Relaxed point defects in PaSr2N3 (Fddd)

Each is one defect in a periodic cell, named by the atoms that it adds and removes. Nearby atoms may have rearranged, and its site needn't be the most stable one. Unless it was free, the lattice is the bulk crystal's, which may come from another functional.

One N vacancy (N35Pa12Sr24), relaxed in r2SCAN:
71
Lattice="0 10.3658 0 0 -5.1829 -10.9137 -11.0137 10.3658 10.9137" pbc="T T T"
Sr -0.943 -1.279 -8.169
N -0.527 1.296 -8.185
Sr -0.943 3.87 -8.201
N -1.262 6.479 -8.185
Pa -2.751 6.477 -6.357
Sr -2.703 1.287 -6.329
N -2.921 -1.537 -6.144
N -2.603 4.143 -6.148
N -4.765 1.075 -4.756
N -0.748 1.539 -4.754
N -1.066 6.248 -4.758
N -4.448 6.723 -4.757
Pa -0.909 3.894 -4.552
Sr -0.913 -1.302 -4.516
Sr -4.585 3.882 -4.519
Pa -4.583 9.066 -4.547
Sr -6.421 6.476 -2.782
Sr -2.748 1.3 -2.735
N -6.801 3.887 -2.728
N -2.398 3.887 -2.728
Sr -2.748 6.474 -2.721
N -6.062 9.07 -2.728
N -3.103 9.07 -2.728
Sr -6.421 11.664 -2.675
Pa -8.279 3.868 -0.914
Sr -4.585 3.892 -0.938
Pa -0.909 3.881 -0.905
Sr -8.27 9.089 -0.947
Pa -4.583 9.075 -0.91
Sr -0.913 9.076 -0.941
N -1.066 1.526 -0.699
N -0.748 6.236 -0.703
N -8.116 6.267 -0.708
N -4.765 6.699 -0.701
N -4.448 11.417 -0.7
N -8.398 11.899 -0.703
N -2.603 3.631 0.691
N -6.582 4.174 0.689
N -6.286 8.783 0.708
N -10.247 9.303 0.701
N -2.921 9.312 0.688
N -9.933 14.012 0.682
Pa -6.49 6.482 0.798
Sr -10.122 6.482 0.944
Sr -2.703 6.488 0.872
Pa -10.082 11.654 0.908
Sr -6.426 11.663 0.945
Pa -2.751 11.663 0.9
Sr -4.601 3.869 2.712
N -7.85 6.479 2.728
Sr -8.27 9.055 2.713
Sr -4.601 9.088 2.744
N -8.584 11.662 2.728
N -4.248 11.662 2.728
Sr -8.27 14.268 2.744
Pa -10.082 11.669 4.549
Sr -6.426 11.66 4.512
Sr -10.122 16.841 4.513
Pa -6.49 6.476 4.659
N -6.286 14.54 4.749
N -6.582 8.784 4.768
N -9.933 9.311 4.775
N -10.247 14.02 4.756
N -8.398 11.424 6.16
N -8.116 17.056 6.164
Pa -8.279 9.089 6.371
Sr -8.27 14.234 6.403
N -9.758 9.07 8.185
Sr -10.102 11.666 8.209
N -10.435 14.253 8.185
Sr -10.102 16.84 8.162
